Relaxed surfaces of NaDyW2O8 (I-4)

Miller indices refer to the conventional cell with roughly a = 5.3 Å, c = 11.4 Å. A slab's termination, or an adsorbate's site, needn't be the most stable one. Unless it was free, the lattice is the bulk crystal's, which may come from another functional.

A (112) slab (4 Dy, 4 Na, 32 O and 8 W atoms), relaxed in r2SCAN with the first 22 atoms held:
48
Lattice="6.6923 0 0 0 7.3429 0 0 0 28.0707" pbc="T T F"
O 5.386 4.008 11.746
O 0.921 5.792 11.755
O 5.073 7.006 12.222
Na 2.664 0 12.496
Dy 6.01 1.836 12.496
W 2.664 3.671 12.496
W 6.01 5.507 12.496
O 3.694 2.232 12.763
O 1.032 3.329 13.147
O 3.319 5.111 13.335
O 0.597 0.342 13.809
O 5.968 5.222 14.261
O 3.372 0.337 14.815
O 5.599 2.121 14.824
O 3.059 3.335 15.292
W 0.65 0 15.566
W 3.996 1.836 15.566
Na 0.65 3.671 15.566
Dy 3.996 5.507 15.566
O 1.68 5.903 15.832
O 5.71 7.001 16.217
O 1.304 1.44 16.404
O 4.691 0.14 7.681
O 0.879 0.339 8.631
O 0.646 3.411 8.899
O 3.123 1.971 9.005
W 4.715 0.004 9.383
W 1.427 1.845 9.422
Na 4.843 3.552 9.481
Dy 1.251 5.554 9.564
O 5.756 5.867 9.676
O 3.115 6.717 9.961
O 5.475 1.443 10.23
O 2.618 4.04 10.749
O 1.291 1.566 11.199
O 5.219 3.952 16.889
O 3.935 1.495 17.322
O 3.608 5.892 17.873
O 1.347 4.052 17.957
Dy 1.897 1.984 18.484
O 1.155 7.152 18.563
Na 5.479 7.202 18.647
W 5.284 3.573 18.665
W 2.046 5.575 18.704
O 6.383 2.18 19.02
O 3.668 3.14 19.329
O 5.868 4.985 19.498
O 2.368 5.408 20.372

A (100) slab (4 Dy, 4 Na, 32 O and 8 W atoms), relaxed in r2SCAN with the first 16 atoms held:
48
Lattice="5.1922 0 0 0 11.1906 0 0 0 25.6517" pbc="T T F"
W 2.596 0 11.528
W 0 2.798 11.528
Na 2.596 5.595 11.528
Dy 0 8.393 11.528
O 3.856 10.183 12.304
O 1.262 3.731 12.386
O 1.82 1.007 12.788
O 4.334 1.864 12.79
O 0.776 6.603 12.864
O 3.455 7.46 12.862
O 3.932 4.588 13.348
O 1.334 9.326 13.265
Na 0 0 14.124
Dy 2.596 2.798 14.124
W 0 5.595 14.124
W 2.596 8.393 14.124
O 0.913 6.482 7.849
O 3.539 6.877 7.958
O 1.809 9.311 7.958
O 4.012 4.219 8.113
W 5.003 5.605 8.85
W 2.691 8.14 8.911
Na 0.189 10.724 8.904
Dy 2.593 3.015 9.236
O 1.099 4.472 9.654
O 4.009 9.129 9.679
O 3.294 0.995 10.179
O 0.747 1.829 10.215
O 4.47 6.463 10.349
O 1.746 7.565 10.33
O 3.833 3.738 10.81
O 1.32 10.212 10.794
O 3.955 9.333 14.841
O 1.276 4.617 14.858
O 3.318 0.868 15.302
O 0.85 1.97 15.321
O 1.849 7.425 15.437
O 4.495 6.59 15.473
O 3.779 3.534 15.972
O 1.497 10.067 15.998
Dy 0.003 8.61 16.415
W 5.098 2.545 16.741
Na 2.407 5.129 16.747
W 2.785 0.01 16.802
O 3.776 9.814 17.539
O 4.25 1.281 17.694
O 0.787 3.716 17.694
O 1.683 0.887 17.803

A (114) slab (5 Dy, 5 Na, 40 O and 10 W atoms), relaxed in r2SCAN with the first 28 atoms held:
60
Lattice="7.3429 0 0 3.6714 9.2318 0 0 0 28.6784" pbc="T T F"
O 7.679 2.834 12.112
O 5.792 5.92 12.107
O 3.329 7.317 12.12
O 5.111 1.354 12.163
O 8.893 5.385 12.515
O 2.232 0.81 12.578
W 1.836 3.627 12.682
Dy 5.507 3.627 12.682
W 3.671 6.783 13.794
Na 7.343 6.783 13.794
O 4.013 5.027 13.866
O 7.006 0.368 13.992
O 2.121 3 14.333
O 7.001 4.397 14.346
O 7.679 9.146 14.338
O 5.111 7.665 14.388
O 5.222 2.465 14.741
O 9.575 7.121 14.803
Dy 1.836 0.707 14.907
W 5.507 0.707 14.907
Na 3.671 3.862 16.02
W 7.343 3.862 16.02
O 7.685 2.107 16.091
O 7.006 6.679 16.217
O 5.792 0.08 16.558
O 3.329 1.477 16.571
O 8.783 4.745 16.614
O 4.008 6.226 16.563
O 6.845 3.73 7.77
Na 3.658 3.417 9.404
W 7.218 3.398 9.41
O 7.395 1.671 9.515
O 7.027 6.23 9.517
O 3.919 6.034 9.705
O 3.521 1.145 9.907
O 8.829 4.222 9.905
O 5.738 3.872 10.413
W 5.517 6.537 10.432
Dy 9.143 6.329 10.483
O 5.456 8.275 10.565
O 8.026 8.028 11.44
W 3.683 0.478 11.491
Na 7.468 0.505 11.48
O 3.342 3.336 11.796
Dy 9.077 7.068 16.976
O 5.967 4.156 17.138
O 5.091 8.704 17.139
W 5.492 6.973 17.184
W 3.799 0.967 18.234
O 3.439 3.798 18.242
Na 7.568 1.132 18.306
O 7.698 8.425 18.302
O 5.602 6.288 18.838
O 5.273 1.838 18.919
O 9.455 6.171 19.017
O 2.436 1.334 19.257
Dy 5.498 4.042 19.275
W 2.225 4.446 19.392
O 7.839 3.8 19.517
O 3.304 4.348 20.78

A (213) slab (6 Dy, 6 Na, 48 O and 12 W atoms), relaxed in r2SCAN with the first 32 atoms held:
72
Lattice="6.6923 0 0 2.0142 11.4341 0 0 0 28.9946" pbc="T T F"
O 1.03 2.078 12.115
O 4.949 5.779 12.1
W 6.692 3.537 12.245
O 5.318 8.917 12.391
O 6.64 11.411 12.616
W 3.346 5.305 12.738
O 5.06 3.032 12.78
O 2.409 6.823 12.877
Na 6.692 7.073 13.231
O 7.347 4.698 13.439
O 2.722 11.136 13.584
Dy 3.346 8.842 13.724
O 2.935 1.418 14.071
O 7.722 9.152 14.087
W 6.692 10.61 14.216
O 3.304 4.556 14.362
O 4.626 7.05 14.588
W 1.332 0.944 14.709
O 7.088 2.462 14.848
O 5.06 10.106 14.752
Na 4.678 2.713 15.202
O 5.333 0.338 15.411
O 7.4 6.775 15.555
Dy 1.332 4.481 15.695
O 2.935 8.491 16.043
O 5.708 4.791 16.058
W 4.678 6.249 16.188
O 1.29 0.196 16.333
O 2.611 2.69 16.559
O 3.046 5.745 16.723
W 8.024 8.018 16.68
O 7.088 9.535 16.819
O 4.816 2.012 7.361
O 0.547 2.896 8.472
W 5.492 2.854 8.684
O 4.717 4.534 8.667
O 1.989 8.505 8.662
Na 2.206 4.359 9.148
O 4.847 8.478 9.578
Dy 5.256 6.239 9.932
O 4.955 1.959 10.214
O 3.06 6.441 10.182
W 2.022 7.946 10.273
O 7.103 9.93 10.376
O 6.622 4.355 10.675
O 7.12 7.192 10.691
O 4.59 11.309 10.723
W 5.415 9.691 10.758
Na 2.087 11.401 11.1
O 2.774 9.113 11.475
O 2.744 4.057 11.598
Dy 3.387 1.734 11.766
Na 4.709 9.888 17.029
O 5.322 7.461 17.374
Dy 6.012 0.216 17.621
O 5.429 2.389 17.642
O 3.75 0.331 18.122
O 0.895 4.297 18.061
W 2.724 1.834 18.156
O 1.315 7.295 18.323
O 1.085 1.37 18.664
W 6.065 3.663 18.777
O 2.117 10.005 18.971
Na 2.774 5.24 19.072
O 5.139 5.237 19.074
O 3.347 2.978 19.328
Dy 5.877 7.216 19.496
O 3.824 7.805 20.019
O 6.41 3.086 20.342
W 2.35 8.861 20.342
O 7.49 8.008 20.784
O 2.756 9.81 21.692
